Relaxed structures: Fm-3m HfC(100) on Pm-3n W(100)

9 cells of HfC(100) on 4 of W(100), with [01-1] along [010]; the film is strained by +2.5% and +2.5% in the plane and −0.7% along its normal. The learned potential PET-MAD placed the film on the substrate, for up to three pairs of terminations. DFT then relaxed up to 6 Å on each side of the interface, with the rest of the substrate held and the rest of the film rigid, and the same atoms of each slab alone.

The interface (45 C, 45 Hf and 80 W atoms), relaxed in r2SCAN+rVV10:
170
Lattice="10.0741 0 0 0 10.0741 0 0 0 35.84" pbc="T T F"
W 5.032 2.516 6.649
W 10.069 2.516 6.649
W 5.032 7.553 6.649
W 10.069 7.553 6.649
W 0.002 0 7.612
W 5.039 0 7.612
W 0.002 5.037 7.612
W 5.039 5.037 7.612
W 2.521 1.248 7.852
W 7.558 1.248 7.852
W 2.522 3.786 7.853
W 7.559 3.786 7.853
W 2.521 6.285 7.852
W 7.558 6.285 7.852
W 2.522 8.823 7.853
W 7.559 8.823 7.853
W 0 2.517 9.028
W 5.037 2.517 9.028
W 0 7.554 9.028
W 5.037 7.554 9.028
W 1.252 0 10.278
W 6.289 0 10.278
W 2.519 2.519 10.3
W 7.556 2.519 10.3
W 1.252 5.037 10.278
W 3.79 5.035 10.278
W 6.289 5.037 10.278
W 8.827 5.035 10.278
W 2.519 7.556 10.3
W 7.556 7.556 10.3
W 3.79 10.072 10.278
W 8.827 10.072 10.278
W 0.001 2.517 11.565
W 5.038 2.517 11.565
W 0.001 7.554 11.565
W 5.038 7.554 11.565
W 0 0 12.804
W 5.037 0 12.804
W 2.519 1.259 12.804
W 7.556 1.259 12.804
W 2.519 3.778 12.804
W 7.556 3.778 12.804
W 0 5.037 12.804
W 5.037 5.037 12.804
W 2.519 6.296 12.804
W 7.556 6.296 12.804
W 2.519 8.815 12.804
W 7.556 8.815 12.804
W 0 2.528 14.083
W 0 7.546 14.084
W 5.037 2.504 14.185
W 5.037 7.57 14.185
W 1.292 0 15.226
W 8.782 0 15.226
W 2.534 2.502 15.294
W 7.54 2.502 15.295
W 1.246 5.037 15.252
W 3.791 5.036 15.311
W 6.281 5.037 15.31
W 8.827 5.037 15.253
W 2.534 7.572 15.294
W 7.539 7.572 15.294
W 3.785 0 15.427
W 6.288 0 15.427
W -0.001 2.574 16.655
W -0.001 7.502 16.655
W 5.036 2.522 16.856
W 5.036 7.551 16.857
W 10.072 0.002 17.435
W 2.446 3.798 17.601
W 7.626 3.798 17.602
W 2.445 6.275 17.602
W 7.626 6.275 17.601
W 5.036 -0.001 17.916
W 2.33 1.3 17.919
W 7.743 1.3 17.919
W 10.073 5.037 17.864
W 2.33 8.773 17.918
W 7.743 8.773 17.919
W 5.036 5.036 17.999
C 1.653 5.036 19.404
C 8.418 5.036 19.404
C 1.776 1.644 20.027
C 8.294 1.645 20.027
Hf 10.072 3.153 19.96
Hf 10.072 6.917 19.962
C 1.776 8.426 20.027
C 8.294 8.426 20.027
C 5.035 1.607 20.15
C 5.035 5.035 20.062
C 5.035 8.463 20.15
Hf 3.448 3.257 20.161
Hf 6.622 3.257 20.161
Hf 3.448 6.813 20.161
Hf 6.622 6.813 20.161
Hf 10.072 10.072 20.161
Hf 3.418 10.072 20.336
Hf 6.652 10.072 20.336
C 10.072 3.38 22.263
C 10.072 6.69 22.263
Hf 1.668 1.693 22.389
Hf 8.402 1.693 22.389
C 3.34 3.375 22.37
C 6.73 3.375 22.37
Hf 1.665 5.035 22.404
Hf 5.035 5.035 22.4
Hf 8.405 5.035 22.404
C 3.34 6.696 22.37
C 6.73 6.696 22.37
Hf 1.668 8.377 22.389
Hf 8.402 8.377 22.389
C 10.072 10.072 22.351
Hf 5.035 1.68 22.468
Hf 5.035 8.391 22.469
C 3.354 10.072 22.468
C 6.716 10.072 22.468
C 1.677 1.677 24.682
C 5.035 1.677 24.682
C 8.393 1.677 24.682
Hf 3.356 3.356 24.682
Hf 6.714 3.356 24.682
Hf 10.072 3.356 24.682
C 1.677 5.035 24.682
C 5.035 5.035 24.682
C 8.393 5.035 24.682
Hf 3.356 6.714 24.682
Hf 6.714 6.714 24.682
Hf 10.072 6.714 24.682
C 1.677 8.393 24.682
C 5.035 8.393 24.682
C 8.393 8.393 24.682
Hf 3.356 10.072 24.682
Hf 6.714 10.072 24.682
Hf 10.072 10.072 24.682
Hf 1.678 1.678 26.949
Hf 5.036 1.678 26.949
Hf 8.394 1.678 26.949
Hf 1.678 5.036 26.949
Hf 5.036 5.036 26.949
Hf 8.394 5.036 26.949
Hf 1.678 8.394 26.949
Hf 5.036 8.394 26.949
Hf 8.394 8.394 26.949
C 3.353 3.354 26.994
C 6.711 3.354 26.994
C 10.069 3.354 26.994
C 3.353 6.712 26.994
C 6.711 6.712 26.994
C 10.069 6.712 26.994
C 3.353 10.07 26.994
C 6.711 10.07 26.994
C 10.069 10.07 26.994
Hf 3.356 3.356 29.184
Hf 6.714 3.356 29.184
Hf 10.072 3.356 29.184
Hf 3.356 6.714 29.184
Hf 6.714 6.714 29.184
Hf 10.072 6.714 29.184
Hf 3.356 10.072 29.184
Hf 6.714 10.072 29.184
Hf 10.072 10.072 29.184
C 1.675 1.673 29.256
C 5.033 1.673 29.256
C 8.391 1.673 29.256
C 1.675 5.032 29.256
C 5.033 5.032 29.256
C 8.391 5.032 29.256
C 1.675 8.389 29.256
C 5.033 8.389 29.256
C 8.391 8.389 29.256

The strained slab of Fm-3m HfC(100) alone (45 C and 45 Hf atoms), relaxed in r2SCAN+rVV10:
90
Lattice="10.0741 0 0 0 10.0741 0 0 0 22.4" pbc="T T F"
C 1.673 1.673 6.628
C 5.031 1.673 6.628
C 8.389 1.673 6.628
C 1.673 5.031 6.628
C 5.031 5.031 6.628
C 8.389 5.031 6.628
C 1.673 8.389 6.628
C 5.031 8.389 6.628
C 8.389 8.389 6.628
Hf 3.354 3.354 6.694
Hf 6.712 3.354 6.694
Hf 10.07 3.354 6.694
Hf 3.353 6.712 6.694
Hf 6.712 6.712 6.694
Hf 10.07 6.712 6.694
Hf 3.354 10.07 6.694
Hf 6.712 10.07 6.694
Hf 10.07 10.07 6.694
Hf 1.674 1.675 8.913
Hf 5.032 1.675 8.913
Hf 8.39 1.675 8.913
C 3.353 3.353 8.894
C 6.711 3.353 8.894
C 10.069 3.354 8.894
Hf 1.674 5.033 8.913
Hf 5.032 5.033 8.913
Hf 8.39 5.033 8.913
C 3.353 6.711 8.894
C 6.711 6.711 8.894
C 10.069 6.711 8.894
Hf 1.675 8.391 8.913
Hf 5.032 8.391 8.913
Hf 8.39 8.391 8.913
C 3.353 10.07 8.894
C 6.711 10.07 8.894
C 10.069 10.07 8.895
C 1.674 1.675 11.201
C 5.032 1.675 11.201
C 8.39 1.675 11.201
Hf 3.353 3.354 11.201
Hf 6.711 3.354 11.201
Hf 10.069 3.354 11.201
C 1.674 5.033 11.201
C 5.032 5.033 11.201
C 8.39 5.033 11.201
Hf 3.353 6.712 11.201
Hf 6.711 6.712 11.201
Hf 10.069 6.712 11.201
C 1.674 8.391 11.201
C 5.032 8.391 11.201
C 8.39 8.391 11.201
Hf 3.353 10.07 11.201
Hf 6.711 10.07 11.201
Hf 10.069 10.07 11.201
Hf 1.676 1.676 13.467
Hf 5.034 1.676 13.467
Hf 8.392 1.676 13.467
C 3.351 3.351 13.513
C 6.709 3.351 13.513
C 10.067 3.351 13.513
Hf 1.676 5.034 13.467
Hf 5.034 5.034 13.467
Hf 8.392 5.034 13.467
C 3.351 6.709 13.513
C 6.709 6.709 13.513
C 10.067 6.709 13.513
Hf 1.676 8.392 13.467
Hf 5.034 8.392 13.467
Hf 8.392 8.392 13.467
C 3.351 10.067 13.513
C 6.709 10.067 13.513
C 10.067 10.067 13.513
Hf 3.353 3.354 15.702
Hf 6.711 3.354 15.702
Hf 10.069 3.354 15.702
Hf 3.353 6.712 15.702
Hf 6.711 6.712 15.702
Hf 10.069 6.712 15.702
Hf 3.353 10.07 15.702
Hf 6.711 10.07 15.702
Hf 10.069 10.07 15.702
C 1.673 1.671 15.775
C 5.031 1.671 15.775
C 8.389 1.671 15.775
C 1.673 5.029 15.775
C 5.031 5.029 15.775
C 8.389 5.029 15.775
C 1.673 8.387 15.775
C 5.031 8.387 15.775
C 8.389 8.387 15.775

The interface (45 C, 45 Hf and 80 W atoms), relaxed in r2SCAN+rVV10:
170
Lattice="10.0741 0 0 0 10.0741 0 0 0 35.84" pbc="T T F"
W 2.52 2.518 6.877
W 7.557 2.518 6.877
W 2.52 7.555 6.877
W 7.557 7.555 6.877
W 3.787 0.003 6.998
W 8.824 0.003 6.998
W 1.271 5.031 7.001
W 3.787 5.04 6.998
W 6.308 5.031 7.001
W 8.824 5.04 6.998
W 1.271 10.068 7.001
W 6.308 10.068 7.001
W 0 2.517 7.861
W 5.037 2.517 7.861
W 0 7.554 7.861
W 5.037 7.554 7.861
W 0.002 0 9.335
W 5.039 0 9.335
W 2.518 1.267 9.329
W 7.555 1.267 9.329
W 2.521 3.767 9.329
W 7.558 3.767 9.329
W 0.002 5.037 9.335
W 5.039 5.037 9.335
W 2.518 6.304 9.329
W 7.555 6.304 9.329
W 2.521 8.803 9.329
W 7.558 8.803 9.329
W 0.001 2.519 10.502
W 5.038 2.519 10.502
W 0.001 7.555 10.502
W 5.038 7.555 10.502
W 1.259 0 11.804
W 3.778 0 11.804
W 6.296 0 11.804
W 8.815 0 11.804
W 2.519 2.519 11.804
W 7.556 2.519 11.804
W 1.259 5.037 11.804
W 3.778 5.037 11.804
W 6.296 5.037 11.804
W 8.815 5.037 11.804
W 2.519 7.556 11.804
W 7.556 7.556 11.804
W 5.045 2.542 13.044
W 10.071 2.538 13.041
W 5.045 7.532 13.043
W 10.072 7.536 13.041
W 0.008 0 14.241
W 5.048 0 14.239
W 2.53 1.261 14.265
W 7.56 1.281 14.329
W 2.533 3.771 14.29
W 2.533 6.303 14.288
W 2.531 8.813 14.266
W 7.56 8.792 14.328
W 7.552 3.77 14.416
W 0.045 5.037 14.371
W 5.038 5.037 14.405
W 7.552 6.303 14.416
W 10.001 2.55 15.538
W 10.001 7.523 15.538
W 5.133 2.599 15.554
W 5.133 7.474 15.554
W 1.248 -0.001 16.626
W 3.782 0 16.613
W 6.301 -0.001 16.629
W 8.802 10.073 16.633
W 8.841 5.036 16.714
W 2.524 2.713 16.794
W 2.524 7.359 16.793
W 6.399 5.037 17.041
W 7.551 2.232 17.595
W 1.152 5.037 17.597
W 3.929 5.036 17.609
W 7.551 7.842 17.596
W 0.34 2.035 17.996
W 4.673 2.024 18.005
W 0.34 8.038 17.996
W 4.672 8.049 18.005
Hf 2.491 -0.001 19.737
C 7.528 1.79 19.746
C 7.529 8.283 19.746
Hf 9.14 -0.001 19.846
C 0.829 5.036 19.775
C 4.142 5.036 19.805
C 7.502 5.037 19.811
Hf 5.924 -0.001 19.856
C 0.788 1.686 19.893
C 4.193 1.68 19.899
Hf 2.498 3.369 19.887
Hf 2.499 6.704 19.887
C 0.788 8.387 19.893
C 4.193 8.392 19.899
Hf 5.893 3.471 19.98
Hf 9.146 3.474 19.972
Hf 5.893 6.602 19.98
Hf 9.146 6.599 19.972
C 2.488 -0.001 22.07
C 5.858 -0.001 22.091
C 9.198 -0.001 22.087
Hf 7.528 1.682 22.135
C 2.488 3.348 22.122
C 9.203 3.369 22.147
Hf 0.83 5.037 22.15
C 2.488 6.725 22.123
C 9.203 6.705 22.147
Hf 7.528 8.391 22.135
Hf 0.817 1.662 22.16
Hf 4.161 1.66 22.163
C 5.849 3.368 22.157
Hf 4.148 5.036 22.155
Hf 7.521 5.037 22.228
C 5.849 6.705 22.157
Hf 0.817 8.411 22.16
Hf 4.161 8.413 22.163
Hf 2.489 -0.001 24.438
Hf 5.847 -0.001 24.438
Hf 9.205 -0.001 24.438
C 0.81 1.678 24.438
C 4.168 1.678 24.438
C 7.526 1.678 24.438
Hf 2.489 3.357 24.438
Hf 5.847 3.357 24.438
Hf 9.205 3.357 24.438
C 0.81 5.037 24.438
C 4.168 5.037 24.438
C 7.526 5.037 24.438
Hf 2.489 6.715 24.438
Hf 5.847 6.715 24.438
Hf 9.205 6.715 24.438
C 0.81 8.395 24.438
C 4.168 8.395 24.438
C 7.526 8.395 24.438
Hf 0.811 1.68 26.705
Hf 4.169 1.68 26.705
Hf 7.527 1.68 26.705
Hf 0.811 5.038 26.705
Hf 4.169 5.038 26.705
Hf 7.527 5.038 26.705
Hf 0.811 8.396 26.705
Hf 4.169 8.396 26.705
Hf 7.527 8.396 26.705
C 2.486 3.355 26.751
C 5.844 3.355 26.751
C 9.202 3.355 26.751
C 2.486 6.713 26.751
C 5.844 6.713 26.751
C 9.202 6.713 26.751
C 2.486 10.071 26.751
C 5.844 10.071 26.751
C 9.202 10.071 26.751
Hf 2.489 0 28.94
Hf 5.847 0 28.94
Hf 9.205 0 28.94
Hf 2.489 3.358 28.94
Hf 5.847 3.358 28.94
Hf 9.205 3.358 28.94
Hf 2.489 6.716 28.94
Hf 5.847 6.716 28.94
Hf 9.205 6.716 28.94
C 0.808 1.675 29.012
C 4.166 1.675 29.012
C 7.524 1.675 29.012
C 0.808 5.033 29.012
C 4.166 5.033 29.012
C 7.524 5.033 29.012
C 0.808 8.391 29.012
C 4.166 8.391 29.012
C 7.524 8.391 29.012
